Relaxed structures from a DFT study of AlI adsorbed on Al/Sc-terminated Al3Sc(111)

They can include metastable forms and reference structures, such as a clean host or a free molecule. Learned potentials proposed many of the starting structures, and made any amorphous part.

A slab (Al49ISc16), relaxed in rev-vdW-DF2 with the first 32 atoms held:
66
Lattice="11.5808 0 0 -5.7904 10.0292 0 0 0 25" pbc="T T F"
Sc 0 0 6
Al 2.895 0 6
Sc 5.79 0 6
Al 8.686 0 6
Al -1.448 2.507 6
Al 1.448 2.507 6
Al 4.343 2.507 6
Al 7.238 2.507 6
Sc -2.895 5.015 6
Al 0 5.015 6
Sc 2.895 5.015 6
Al 5.79 5.015 6
Al -4.343 7.522 6
Al -1.448 7.522 6
Al 1.448 7.522 6
Al 4.343 7.522 6
Al 1.448 0.836 8.364
Al 4.343 0.836 8.364
Al 7.238 0.836 8.364
Al 10.133 0.836 8.364
Sc 0 3.343 8.364
Al 2.895 3.343 8.364
Sc 5.79 3.343 8.364
Al 8.686 3.343 8.364
Al -1.448 5.85 8.364
Al 1.448 5.85 8.364
Al 4.343 5.85 8.364
Al 7.238 5.85 8.364
Sc -2.895 8.358 8.364
Al 0 8.358 8.364
Sc 2.895 8.358 8.364
Al 5.79 8.358 8.364
Sc 8.69 1.67 10.702
Al 4.353 4.19 10.749
Sc 0.003 6.683 10.702
Sc 5.784 6.69 10.7
Al -4.347 9.179 10.749
Al -0.012 1.7 10.773
Sc 2.879 1.681 10.752
Al 5.795 1.671 10.778
Al -1.416 4.16 10.764
Al 1.417 4.175 10.773
Al 7.203 4.16 10.772
Al -2.897 6.726 10.772
Al 2.89 6.723 10.785
Al -1.444 9.19 10.778
Al 1.448 9.193 10.808
Al 4.309 9.179 10.785
Sc -2.881 5.007 13.049
Sc 0.011 -0.001 13.095
Al 4.469 2.623 13.071
Sc 2.901 5.006 13.096
Al -2.933 9.863 13.072
Al -1.429 2.519 13.239
Al 7.277 2.547 13.199
Al -0.001 4.993 13.239
Al 5.814 5.028 13.24
Al -1.462 7.469 13.199
Al 1.476 7.537 13.23
Al 7.238 7.495 13.239
Al 2.897 9.998 13.23
Sc 5.74 0.029 13.284
Al 1.414 2.526 13.277
Al 4.333 7.528 13.264
Al 3.306 1.437 15.065
I 5.48 0.184 16.269

A slab (Al49ISc16), relaxed in rev-vdW-DF2 with the first 32 atoms held:
66
Lattice="11.5808 0 0 -5.7904 10.0292 0 0 0 25" pbc="T T F"
Sc 0 0 6
Al 2.895 0 6
Sc 5.79 0 6
Al 8.686 0 6
Al -1.448 2.507 6
Al 1.448 2.507 6
Al 4.343 2.507 6
Al 7.238 2.507 6
Sc -2.895 5.015 6
Al 0 5.015 6
Sc 2.895 5.015 6
Al 5.79 5.015 6
Al -4.343 7.522 6
Al -1.448 7.522 6
Al 1.448 7.522 6
Al 4.343 7.522 6
Al 1.448 0.836 8.364
Al 4.343 0.836 8.364
Al 7.238 0.836 8.364
Al 10.133 0.836 8.364
Sc 0 3.343 8.364
Al 2.895 3.343 8.364
Sc 5.79 3.343 8.364
Al 8.686 3.343 8.364
Al -1.448 5.85 8.364
Al 1.448 5.85 8.364
Al 4.343 5.85 8.364
Al 7.238 5.85 8.364
Sc -2.895 8.358 8.364
Al 0 8.358 8.364
Sc 2.895 8.358 8.364
Al 5.79 8.358 8.364
Sc 2.888 1.676 10.698
Sc 8.688 1.674 10.699
Sc -0.001 6.683 10.699
Sc 5.79 6.687 10.719
Al -0.005 1.698 10.793
Al 5.787 1.711 10.776
Al -1.433 4.17 10.793
Al 1.422 4.169 10.793
Al 4.342 4.166 10.76
Al 7.231 4.164 10.763
Al -2.886 6.699 10.763
Al 2.882 6.701 10.765
Al -4.332 9.2 10.76
Al -1.483 9.177 10.776
Al 1.473 9.179 10.771
Al 4.323 9.198 10.765
Sc 5.789 0.001 13.054
Al 5.784 4.839 13.124
Sc 2.919 5.028 13.117
Sc 8.654 5.033 13.127
Al -4.194 7.615 13.125
Al 4.197 7.606 13.135
Sc 5.791 10.002 13.117
Al 2.909 0.018 13.243
Al 8.658 0.014 13.235
Al -1.433 2.526 13.248
Al 4.335 2.486 13.243
Al 7.245 2.474 13.247
Al -0.009 4.992 13.248
Al -1.415 7.532 13.247
Al 1.422 7.538 13.235
Al 1.432 2.517 13.256
Al 5.814 6.672 14.963
I 5.776 6.694 17.48

A slab (Al49ISc16), relaxed in rev-vdW-DF2 with the first 32 atoms held:
66
Lattice="11.5808 0 0 -5.7904 10.0292 0 0 0 25" pbc="T T F"
Sc 0 0 6
Al 2.895 0 6
Sc 5.79 0 6
Al 8.686 0 6
Al -1.448 2.507 6
Al 1.448 2.507 6
Al 4.343 2.507 6
Al 7.238 2.507 6
Sc -2.895 5.015 6
Al 0 5.015 6
Sc 2.895 5.015 6
Al 5.79 5.015 6
Al -4.343 7.522 6
Al -1.448 7.522 6
Al 1.448 7.522 6
Al 4.343 7.522 6
Al 1.448 0.836 8.364
Al 4.343 0.836 8.364
Al 7.238 0.836 8.364
Al 10.133 0.836 8.364
Sc 0 3.343 8.364
Al 2.895 3.343 8.364
Sc 5.79 3.343 8.364
Al 8.686 3.343 8.364
Al -1.448 5.85 8.364
Al 1.448 5.85 8.364
Al 4.343 5.85 8.364
Al 7.238 5.85 8.364
Sc -2.895 8.358 8.364
Al 0 8.358 8.364
Sc 2.895 8.358 8.364
Al 5.79 8.358 8.364
Sc 2.903 1.667 10.711
Sc 8.673 1.669 10.711
Sc -0.004 6.698 10.71
Sc 5.785 6.689 10.703
Al -0.003 1.701 10.771
Al 5.788 1.711 10.773
Al -1.426 4.166 10.777
Al 1.421 4.167 10.771
Al 4.364 4.176 10.769
Al 7.207 4.174 10.776
Al -2.906 6.716 10.777
Al 2.897 6.715 10.771
Al -4.33 9.176 10.768
Al -1.482 9.176 10.772
Al 1.473 9.179 10.769
Al 4.319 9.177 10.771
Sc -0.002 0.021 13.099
Sc 5.787 0.002 13.061
Al 9.958 2.412 13.148
Sc -2.877 5.004 13.107
Sc 2.876 5.006 13.099
Al -0.005 5.213 13.147
Al 1.629 2.403 13.157
Al 4.408 2.54 13.225
Al 7.176 2.526 13.243
Al 5.785 5.01 13.245
Al -4.341 7.529 13.245
Al 4.338 7.524 13.246
Al -1.495 7.566 13.244
Al 1.492 7.568 13.233
Al -2.891 9.957 13.224
Al 2.878 9.967 13.233
Al -0.006 3.345 14.919
I -0.003 3.345 17.423

A slab (Al49ISc16), relaxed in rev-vdW-DF2 with the first 32 atoms held:
66
Lattice="11.5808 0 0 -5.7904 10.0292 0 0 0 25" pbc="T T F"
Sc 0 0 6
Al 2.895 0 6
Sc 5.79 0 6
Al 8.686 0 6
Al -1.448 2.507 6
Al 1.448 2.507 6
Al 4.343 2.507 6
Al 7.238 2.507 6
Sc -2.895 5.015 6
Al 0 5.015 6
Sc 2.895 5.015 6
Al 5.79 5.015 6
Al -4.343 7.522 6
Al -1.448 7.522 6
Al 1.448 7.522 6
Al 4.343 7.522 6
Al 1.448 0.836 8.364
Al 4.343 0.836 8.364
Al 7.238 0.836 8.364
Al 10.133 0.836 8.364
Sc 0 3.343 8.364
Al 2.895 3.343 8.364
Sc 5.79 3.343 8.364
Al 8.686 3.343 8.364
Al -1.448 5.85 8.364
Al 1.448 5.85 8.364
Al 4.343 5.85 8.364
Al 7.238 5.85 8.364
Sc -2.895 8.358 8.364
Al 0 8.358 8.364
Sc 2.895 8.358 8.364
Al 5.79 8.358 8.364
Sc 2.874 1.66 10.681
Sc 8.683 1.673 10.741
Al 4.334 4.184 10.75
Sc -0.003 6.688 10.708
Sc 5.79 6.71 10.682
Al -0.009 1.711 10.773
Al 5.785 1.697 10.769
Al -1.424 4.173 10.781
Al 1.425 4.178 10.805
Al 7.213 4.171 10.769
Al -2.887 6.715 10.766
Al 2.885 6.707 10.805
Al -4.315 9.178 10.767
Al -1.468 9.171 10.766
Al 1.464 9.176 10.781
Al 4.303 9.181 10.773
Al 4.21 2.393 13.018
Al 5.823 5.188 13.019
Sc 5.793 0.001 13.103
Sc 11.575 0.002 13.06
Sc 8.686 5.011 13.103
Al -1.376 2.546 13.246
Al 1.396 2.497 13.211
Al -1.449 7.523 13.247
Al -4.302 7.57 13.229
Al 4.325 7.571 13.212
Al 2.897 9.948 13.246
Al -2.917 9.97 13.23
Al 7.401 2.413 13.306
Al 0.019 5.006 13.267
Sc 2.968 4.973 13.263
Al 1.464 7.51 13.267
Al 5.562 3.474 14.883
I 3.681 4.559 16.383
